Relaxed surfaces of SiO2 (I-42d)

Miller indices refer to the conventional cell with roughly a = 9.4 Å, c = 4.6 Å. A slab's termination, or an adsorbate's site, needn't be the most stable one. Unless it was free, the lattice is the bulk crystal's, which may come from another functional.

A (100) slab (72 O and 36 Si atoms), relaxed in r2SCAN:
108
Lattice="8.9278 0 0 0 9.4643 0 0 0 27.9165" pbc="T T F"
O 7.129 1.281 6.777
O 1.029 3.204 6.934
O 7.27 3.744 7.568
Si 6.468 2.349 7.829
Si 8.836 4.043 7.784
Si 8.041 0.475 7.851
O 0.692 0.765 7.853
O 0.239 5.544 8.021
O 7.586 8.461 8.031
Si 1.459 2.157 8.13
O 5.023 2.254 8.311
O 3.679 9.114 8.376
O 5.859 6.62 8.594
O 1.414 7.619 8.8
O 2.742 2.207 8.957
O 7.419 1.534 9.126
O 4.492 4.344 9.138
O 0.362 3.102 9.175
Si 6.854 7.684 9.273
Si 2.857 8.236 9.321
Si 0.586 6.404 9.385
Si 4.826 5.839 9.583
Si 4.072 2.802 9.738
O 3.595 6.825 9.813
O 8.074 6.865 9.953
Si 8.297 2.364 10.331
O 6.251 8.767 10.301
O 1.279 5.454 10.486
O 4.792 1.581 10.717
O 2.283 8.986 10.722
O 7.406 3.574 10.858
O 0.291 1.267 10.995
O 3.175 3.602 11.02
O 5.685 5.691 10.964
Si 5.454 0.239 11.396
Si 2.303 4.824 11.609
Si 1.159 0.028 11.717
Si 6.683 4.765 11.798
O 0.079 8.32 12.039
O 4.528 8.594 12.201
O 3.164 6.052 12.264
O 6.631 0.785 12.436
O 7.788 5.762 12.392
O 1.327 4.245 12.781
O 5.804 3.991 12.885
Si 8.344 7.171 12.985
Si 3.909 7.296 12.998
O 1.813 0.602 13.078
O 8.358 2.551 13.219
O 3.914 2.121 13.297
Si 7.32 1.426 13.78
O 7.197 7.896 13.847
Si 5.022 3.096 13.958
Si 0.558 3.465 13.958
O 0.558 6.649 13.958
O 5.022 6.622 13.958
Si 2.723 1.426 14.136
O 2.847 7.896 14.069
O 6.13 2.121 14.619
O 1.686 2.551 14.698
O 8.231 0.602 14.839
Si 1.699 7.171 14.931
Si 6.135 7.296 14.919
O 4.239 3.991 15.031
O 8.717 4.245 15.136
O 3.412 0.785 15.48
O 2.256 5.762 15.525
O 6.88 6.052 15.652
O 5.516 8.594 15.716
O 1.037 8.32 15.877
Si 3.361 4.765 16.118
Si 8.885 0.028 16.199
Si 7.741 4.824 16.307
Si 4.59 0.239 16.521
O 0.825 1.267 16.921
O 6.869 3.602 16.897
O 4.359 5.691 16.953
O 2.637 3.574 17.058
O 5.252 1.581 17.2
O 7.761 8.986 17.194
O 8.765 5.454 17.43
Si 1.747 2.364 17.586
O 3.793 8.767 17.615
O 1.97 6.865 17.963
O 6.449 6.825 18.104
Si 5.971 2.802 18.179
Si 5.218 5.839 18.333
Si 0.53 6.404 18.531
Si 3.19 7.684 18.643
Si 7.187 8.236 18.596
O 0.754 3.102 18.741
O 2.625 1.534 18.79
O 5.552 4.344 18.779
O 7.302 2.207 18.96
O 8.63 7.619 19.116
O 4.185 6.62 19.323
O 6.364 9.114 19.54
O 5.021 2.254 19.605
Si 8.585 2.157 19.786
O 0.877 5.544 19.896
O 2.458 8.461 19.885
Si 2.003 0.475 20.065
O 0.424 0.765 20.064
Si 3.576 2.349 20.088
Si 1.208 4.043 20.132
O 2.773 3.744 20.349
O 0.087 3.204 20.983
O 2.914 1.281 21.14

A (100) slab (72 O and 36 Si atoms), relaxed in r2SCAN with the first 36 atoms held:
108
Lattice="4.4639 0 0 0 18.9286 0 0 0 27.3576" pbc="T T F"
O 2.398 5.897 11.592
O 0.95 8.299 11.592
O 2.398 15.361 11.592
O 0.95 17.764 11.592
Si 0 0 12.198
Si 3.348 4.732 12.198
Si 0 9.464 12.198
Si 3.348 14.196 12.198
O 0.95 1.165 12.805
O 2.398 3.567 12.805
O 0.95 10.629 12.805
O 2.398 13.031 12.805
O 4.298 5.338 13.363
O 3.514 8.858 13.363
O 4.298 14.803 13.363
O 3.514 18.322 13.363
Si 1.674 2.366 13.611
Si 1.674 11.83 13.611
O 1.674 7.098 13.898
O 1.674 16.563 13.898
O 2.79 1.7 14.564
O 0.558 3.032 14.564
Si 0.558 6.145 14.564
Si 2.79 8.051 14.564
O 2.79 11.164 14.564
O 0.558 12.497 14.564
Si 0.558 15.609 14.564
Si 2.79 17.516 14.564
O 3.906 7.098 15.231
O 3.906 16.563 15.231
Si 3.906 2.366 15.517
Si 3.906 11.83 15.517
O 1.282 5.338 15.765
O 2.066 8.858 15.765
O 1.282 14.803 15.765
O 2.066 18.322 15.765
O 0.936 1.519 6.603
O 0.936 10.984 6.603
O 0.533 6.775 7.343
O 0.533 16.24 7.343
Si 0.686 0.673 7.822
Si 0.685 10.138 7.822
O 4.117 8.937 8.116
O 4.116 18.402 8.116
Si 1.386 5.806 8.255
O 2.939 6.07 8.255
Si 1.387 15.27 8.255
O 2.94 15.534 8.255
O 0.965 4.287 8.541
O 0.965 13.751 8.541
Si 3.938 7.374 8.59
Si 3.939 16.838 8.59
O 1.795 0.504 9.023
O 1.795 9.968 9.023
O 4.018 2.141 9.096
O 4.019 11.605 9.096
O 0.761 6.616 9.674
O 0.762 16.08 9.673
Si 0.496 3.344 9.753
Si 0.496 12.809 9.753
Si 2.756 1.43 9.899
Si 2.756 10.894 9.899
O 3.064 7.811 9.992
O 3.065 17.275 9.992
O 1.802 2.642 10.384
O 1.802 12.107 10.383
Si 1.842 7.204 10.806
Si 1.842 16.668 10.806
O 4.22 4.103 10.975
O 4.22 13.567 10.975
O 3.467 0.73 11.161
O 3.467 10.194 11.161
O 3.229 3.565 16.322
O 3.229 13.029 16.322
O 0.067 1.088 16.371
O 0.067 10.552 16.371
Si 2.281 4.76 16.9
Si 0.985 9.312 16.899
Si 2.281 14.225 16.9
Si 0.985 18.776 16.899
O 0.312 7.987 17.534
O 0.312 17.451 17.534
O 3.201 5.852 17.611
O 3.201 15.317 17.611
O 1.213 3.892 17.803
O 1.213 13.356 17.803
O 1.706 0.577 18.326
O 1.706 10.041 18.326
Si 4.086 6.948 18.746
Si 4.086 16.413 18.746
O 3.515 2.815 19.025
O 3.515 12.28 19.025
Si 0.319 3.925 19.142
Si 0.319 13.39 19.142
O 2.685 7.625 19.186
O 2.685 17.09 19.186
Si 2.282 1.907 19.533
Si 2.282 11.371 19.533
O 0.131 5.495 19.553
O 0.131 14.959 19.553
Si 1.776 8.805 19.675
Si 1.776 18.269 19.675
O 0.409 8.078 19.993
O 0.409 17.542 19.993
O 1.217 2.955 20.143
O 1.217 12.42 20.143
O 2.412 0.613 20.533
O 2.412 10.078 20.533

A (321) slab (60 O and 30 Si atoms), relaxed in r2SCAN with the first 34 atoms held:
90
Lattice="7.0547 0 0 3.524 12.5244 0 0 0 24.8136" pbc="T T F"
Si 8.464 10.733 10.427
O 5.207 11.558 10.391
O 6.423 6.902 10.482
Si 6.349 5.366 10.993
O 7.837 4.728 11.057
Si 2.358 4.378 11.165
Si 2.931 7.248 11.385
Si 6.592 1.52 11.723
O 3.092 5.687 11.753
O 8.546 7.728 11.929
O 2.852 3.113 12.046
O 8.538 10.931 12.034
Si 5.046 11.895 11.959
O 5.016 1.572 12.086
O 0.083 0.068 12.16
O 4.049 8.06 12.228
O 2.64 0.48 12.33
O 5.673 5.352 12.466
Si 3.527 1.788 12.69
O 7.325 2.613 12.654
O 5.011 10.482 12.745
O 6.425 8.307 13.32
Si 4.936 8.945 13.255
Si 8.001 7.957 13.428
Si 8.573 10.828 13.648
Si 5.18 5.1 13.986
O 8.734 9.267 14.016
Si 7.164 2.95 14.222
O 7.134 11.308 14.192
O 3.602 1.986 14.297
O 3.604 5.152 14.349
O 8.494 6.693 14.308
O 5.725 3.647 14.422
O 9.691 11.639 14.491
O 10.09 11.915 5.571
O 6.682 5.407 6.62
Si 9.947 12.286 7.093
O 4.137 7.11 7.18
O 4.8 0.014 7.462
Si 7.899 4.885 7.509
Si 5.456 6.24 7.471
O 7.068 1.204 7.555
O 2.007 5.858 7.809
O 8.985 8.6 7.773
O 4.776 4.843 7.999
O 3.833 11.288 8.045
O 7.936 3.447 8.14
Si 2.779 7.356 8.119
O 6.477 7.313 8.154
Si 4.019 0.729 8.689
O 2.41 1.159 8.674
Si 0.904 1.83 8.706
O 4.672 2.225 8.876
Si 4.443 3.787 9.162
O 5.095 9.162 9.296
Si 4.299 10.579 9.407
Si 6.454 8.279 9.494
O 2.938 4.033 9.695
O 3.087 7.246 9.766
O 7.924 12.177 9.882
O 7.492 9.433 10.024
O 7.228 1.786 10.191
O 2.909 10.265 10.152
O 5.518 4.222 10.269
O 1.209 4.08 14.47
O 4.302 8.878 14.745
Si 2.1 5.343 14.901
O 5.864 6.201 14.958
O 7.126 1.608 15.07
O 5.019 12.003 15.307
Si 6.505 11.595 15.646
Si 10.556 12.523 15.592
Si 3.656 1.859 15.913
O 3.683 0.334 16.374
Si 3.911 8.967 16.351
O 2.419 2.665 16.529
O 2.027 5.285 16.534
Si 5.655 6.656 16.483
O 7.037 10.266 16.496
O 9.321 8.776 16.622
Si 7.793 8.915 16.576
O 4.902 2.598 16.734
O 6.971 7.585 16.833
O 4.345 7.442 16.855
O 6.472 -0.001 17.048
Si 5.939 3.703 17.053
O 4.494 10.136 17.166
O 5.547 5.219 17.284
Si 1.941 3.908 17.466
O 7.378 3.436 17.58

A (310) slab (96 O and 48 Si atoms), relaxed in r2SCAN with the first 62 atoms held:
144
Lattice="8.9278 0 0 2.2319 14.9644 0 0 0 25.6915" pbc="T T F"
O 1.674 6.196 10.717
O 6.138 6.196 10.717
Si 3.906 1.195 10.757
Si 8.37 1.195 10.757
O 3.514 8.035 10.766
O 7.978 8.035 10.766
O 5.414 9.892 10.796
O 9.878 9.892 10.796
Si 5.022 5.082 11.048
Si 9.486 5.082 11.048
O 2.398 14.765 11.143
O 6.862 14.765 11.143
Si 3.348 13.468 11.349
Si 7.812 13.468 11.349
O 2.398 12.171 11.556
O 6.862 12.171 11.556
Si 2.79 6.89 11.651
Si 7.254 6.89 11.651
O 3.182 2.079 11.902
O 7.646 2.079 11.902
O 1.282 3.936 11.932
O 5.746 3.936 11.932
Si 1.674 10.776 11.942
Si 6.138 10.776 11.942
O 3.906 5.775 11.981
O 8.37 5.775 11.981
O 2.79 9.843 12.635
O 7.254 9.843 12.635
O 4.298 13.675 12.646
O 8.762 13.675 12.646
Si 2.232 2.993 12.846
Si 6.696 2.993 12.846
O 2.066 7.276 13.045
O 6.53 7.276 13.045
O 5.022 11.107 13.056
O 9.486 11.107 13.056
O 3.906 0.211 13.71
O 8.37 0.211 13.71
Si 3.906 10.174 13.75
Si 8.37 10.174 13.75
O 1.282 2.049 13.759
O 5.746 2.049 13.759
O 3.182 3.906 13.789
O 7.646 3.906 13.789
Si 5.022 14.06 14.041
Si 9.486 14.06 14.041
O 4.63 8.779 14.136
O 9.094 8.779 14.136
Si 1.116 7.482 14.342
Si 5.58 7.482 14.342
O 4.63 6.185 14.549
O 9.094 6.185 14.549
Si 0.558 0.904 14.644
Si 5.022 0.904 14.644
Si 3.906 4.791 14.934
Si 8.37 4.791 14.934
O 3.182 11.058 14.895
O 7.646 11.058 14.895
O 5.746 12.915 14.925
O 10.21 12.915 14.925
O 3.906 14.754 14.974
O 8.37 14.754 14.974
O 1.616 7.651 6.289
O 6.979 9.311 6.854
O 6.324 14.042 7.186
O 9.079 5.558 7.362
O 6.574 1.781 7.496
O 4.424 3.498 7.529
Si 1.386 6.714 7.467
O 3.993 12.417 7.535
O 8.675 11.675 7.568
Si 5.546 12.813 7.583
O 9.591 14.195 7.602
Si 7.517 10.599 7.739
O 0.393 1.103 7.944
O 2.664 5.728 7.954
Si 7.692 0.754 8.065
Si 6.7 8.28 8.122
O 6.208 11.447 8.153
O 7.127 6.774 8.261
Si 5.655 2.836 8.373
O 6.715 4.131 8.425
Si 3.301 4.326 8.391
Si 7.88 5.267 8.389
O 2.112 3.215 8.513
Si 9.316 12.885 8.504
O 5.222 8.452 8.711
O 9.881 7.813 8.858
Si 3.337 11.922 8.948
O 10.723 12.254 8.92
Si 1.517 1.8 8.979
O 7.846 9.501 8.978
O 3.443 10.336 9.264
O 7.322 0.768 9.647
O 2.69 0.858 9.648
O 8.677 4.79 9.72
O 4.991 2.089 9.755
O 4.171 4.621 9.766
Si 9.12 8.749 9.878
Si 4.334 9.131 9.888
O 8.546 13.126 9.92
O 4.133 12.919 10.014
O 0.563 2.182 10.219
O 9.464 3.772 15.489
O 6.322 7.847 15.762
O 1.802 8.018 15.75
Si 2.194 11.898 15.818
Si 6.687 11.942 15.773
O 4.068 1.266 15.9
O 4.914 3.941 15.905
O 7.307 5.228 16.031
O 8.83 1.116 16.065
O 2.664 5.071 16.071
O 5.592 10.901 16.34
O 10.252 10.674 16.415
O 6.648 2.192 16.634
Si 1.478 4.134 16.741
O 8.417 8.918 16.829
Si 10.009 9.097 16.775
O 3.14 12.864 16.842
O 7.501 12.78 16.896
O 2.107 2.689 17.204
Si 5.618 3.263 17.235
Si 7.028 8.195 17.198
Si 3.307 1.616 17.278
Si 7.819 1.263 17.36
O 9.195 14.756 17.493
Si 7.659 5.28 17.618
Si 4.405 13.46 17.616
O 2.703 0.001 17.72
O 9.287 4.892 17.745
Si 8.835 13.254 17.714
Si 5.234 10.593 17.87
O 7.344 6.836 18.04
O 4.476 2.403 18.106
O 6.456 4.319 18.183
O 6.188 9.292 18.152
O 3.732 10.154 18.177
O 1.615 8.809 18.282
O 5.187 12.27 18.379
O 9.636 12.234 18.509
O 8.485 1.728 18.654
Si 2.65 9.567 19.232
O 2.769 9.623 20.73

A (100) slab (108 O and 54 Si atoms), relaxed in r2SCAN with the first 66 atoms held:
162
Lattice="9.4643 0 0 0 13.3916 0 0 0 28.5226" pbc="T T F"
O 5.897 2.066 11.592
O 8.299 3.514 11.592
O 5.897 6.53 11.592
O 8.299 7.978 11.592
O 5.897 10.994 11.592
O 8.299 12.442 11.592
Si 0 0 12.198
Si 4.732 1.116 12.198
Si 0 4.464 12.198
Si 4.732 5.58 12.198
Si 0 8.928 12.198
Si 4.732 10.044 12.198
O 3.567 2.066 12.805
O 1.165 3.514 12.805
O 3.567 6.53 12.805
O 1.165 7.978 12.805
O 3.567 10.994 12.805
O 1.165 12.442 12.805
O 5.338 0.166 13.363
O 8.858 0.95 13.363
O 5.338 4.63 13.363
O 8.858 5.414 13.363
O 5.338 9.094 13.363
O 8.858 9.878 13.363
Si 2.366 2.79 13.611
Si 2.366 7.254 13.611
Si 2.366 11.718 13.611
O 7.098 2.79 13.898
O 7.098 7.254 13.898
O 7.098 11.718 13.898
O 1.7 1.674 14.564
Si 8.051 1.674 14.564
O 3.032 3.906 14.564
Si 6.145 3.906 14.564
O 1.7 6.138 14.564
Si 8.051 6.138 14.564
O 3.032 8.37 14.564
Si 6.145 8.37 14.564
O 1.7 10.602 14.564
Si 8.051 10.602 14.564
O 3.032 12.834 14.564
Si 6.145 12.834 14.564
O 7.098 0.558 15.231
O 7.098 5.022 15.231
O 7.098 9.486 15.231
Si 2.366 0.558 15.517
Si 2.366 5.022 15.517
Si 2.366 9.486 15.517
O 8.858 2.398 15.765
O 5.338 3.182 15.765
O 8.858 6.862 15.765
O 5.338 7.646 15.765
O 8.858 11.326 15.765
O 5.338 12.11 15.765
O 3.567 1.282 16.324
O 1.165 4.298 16.324
O 3.567 5.746 16.324
O 1.165 8.762 16.324
O 3.567 10.21 16.324
O 1.165 13.226 16.324
Si 4.732 2.232 16.93
Si 0 3.348 16.93
Si 4.732 6.696 16.93
Si 0 7.812 16.93
Si 4.732 11.16 16.93
Si 0 12.276 16.93
O 1.245 12.582 6.54
O 3.708 2.052 6.686
O 6.664 8.907 7.562
O 6.19 1.209 7.699
Si 4.544 1.46 7.813
O 7.973 4.33 7.841
Si 0.492 12.684 7.84
O 8.6 0.132 8.114
O 6.059 6.183 8.085
Si 0.015 4.166 8.272
Si 5.794 7.776 8.318
O 0.692 5.571 8.446
O 4.168 13.337 8.482
O 4.251 7.986 8.558
Si 7.216 0.635 8.77
O 0.509 2.771 8.762
O 9.147 8.64 8.776
Si 7.76 9.27 8.794
Si 6.99 5.14 8.888
O 2.287 9.506 9.04
O 0.41 11.497 8.954
O 1.81 0.474 9.124
O 2.874 4.798 9.117
O 4.47 2.525 9.182
O 7.492 10.602 9.644
O 7.709 1.849 9.742
Si 1.729 5.759 9.748
Si 3.256 8.468 9.744
Si 3.226 13.084 9.723
O 6.562 8.192 9.777
Si 1.417 10.607 9.817
O 6.538 12.944 9.79
Si 1.23 1.772 9.893
Si 3.58 3.591 9.939
O 6.364 4.059 9.883
O 7.891 6.009 9.932
O 2.359 7.168 10.147
O 2.622 11.672 10.21
O 2.327 2.726 10.528
Si 7.08 11.74 10.713
Si 7.035 2.853 10.773
Si 7.196 7.13 10.86
O 0.818 5.265 11.015
O 4.053 9.069 11.043
O 3.922 0.264 11.083
O 0.454 1.097 11.113
O 0.714 9.941 11.14
O 4.139 4.492 11.184
O 8.265 13.268 17.274
O 5.958 1.39 17.528
O 5.881 5.64 17.507
O 8.334 8.817 17.532
O 5.909 10.216 17.475
O 8.283 4.235 17.786
O 4.054 3.345 17.873
O 0.75 11.206 17.949
O 3.82 7.542 18.034
O 0.918 2.559 18.113
O 0.393 6.809 18.147
O 4.006 12.071 18.091
Si 7.209 0.555 18.228
Si 6.989 9.332 18.304
Si 6.907 4.829 18.522
O 2.271 5.08 18.532
O 6.238 7.954 18.699
O 2.712 0.777 19.139
O 7.93 1.719 19.125
Si 3.595 4.315 19.072
O 6.345 12.909 19.083
O 2.378 9.461 19.241
O 6.226 3.548 19.32
Si 1.247 6.052 19.262
Si 1.896 2.125 19.377
Si 1.282 10.731 19.44
Si 3.198 8.095 19.487
Si 3.416 12.709 19.472
O 7.322 10.242 19.566
O 4.518 5.485 19.703
Si 5.57 6.828 19.687
O 8.877 12.669 19.706
O 6.985 5.915 19.778
O 2.953 3.204 20.062
O 2.067 7.099 20.144
O 2.244 11.836 20.092
Si 6.979 2.422 20.216
O 0.365 5.041 20.279
Si 8.249 11.38 20.32
O 4.523 7.872 20.464
O 0.126 10.362 20.529
O 0.806 2.259 20.649
Si 9.416 3.574 20.664
O 4.473 12.806 20.71
Si 6.074 13.04 20.674
O 6.235 1.278 21.062
O 7.958 3.342 21.205
O 7.053 11.977 21.411

A (110) slab (48 O and 24 Si atoms), relaxed in r2SCAN with the first 32 atoms held:
72
Lattice="7.0547 0 0 -2.8245 8.4692 0 0 0 27.9458" pbc="T T F"
Si 0.463 0.743 11.626
Si -0.95 4.977 11.626
O 5.372 3.556 11.829
O 3.96 7.791 11.829
O 2.039 0.505 11.905
O 0.626 4.739 11.905
Si 3.527 0 12.3
Si 2.115 4.235 12.3
O 4.415 1.297 12.695
O 3.003 5.532 12.695
O -0.083 1.737 12.771
O -1.495 5.972 12.771
Si 5.533 2.433 12.974
Si 4.12 6.668 12.974
O 2.041 3.208 13.552
O 0.628 7.443 13.552
O 5.568 3.208 14.394
O 4.156 7.443 14.394
Si 2.005 2.433 14.972
Si 0.593 6.668 14.972
O 3.445 1.737 15.175
O 2.032 5.972 15.175
O 0.888 1.297 15.251
O -0.525 5.532 15.251
Si 0 0 15.646
Si -1.412 4.235 15.646
O 5.566 0.505 16.041
O 4.154 4.739 16.041
O 1.845 3.556 16.117
O 0.432 7.791 16.117
Si 3.99 0.743 16.32
Si 2.578 4.977 16.32
O 2.494 0.919 6.75
O -0.913 5.355 7.949
Si 2.692 0.438 8.177
O 1.943 3.999 8.273
Si 0.503 4.779 8.614
O 1.451 8.428 8.584
Si -1.878 6.389 8.938
O -1.148 7.777 8.867
O 3.536 6.729 9.105
O 4.435 2.969 9.202
O 2.304 1.568 9.381
Si 2.759 3.078 9.371
O 1.068 5.984 9.474
O -0.077 3.597 9.6
Si 2.01 7.287 9.554
Si 5.797 2.617 9.9
O -1.612 5.595 10.336
O 6.531 1.274 10.354
O 2.663 3.601 10.927
O 1.5 7.769 11.083
O -0.615 3.534 16.863
O -2.277 7.835 17.019
O 3.327 1.361 17.609
O 1.591 5.508 17.592
Si 0.857 6.851 18.046
O 2.038 7.832 18.346
Si -0.105 3.052 18.391
O 6.008 1.749 18.472
O 4.419 5.803 18.565
Si -2.181 7.313 18.574
O -0.505 7.203 18.744
O 1.421 2.494 18.841
Si 3.062 2.155 19.008
O 3.791 3.543 19.079
Si 5.442 0.544 19.332
O -0.664 4.194 19.362
O 4.058 8.234 19.673
Si 4.807 4.673 19.769
O 4.026 1.12 19.997
O 4.609 5.154 21.196
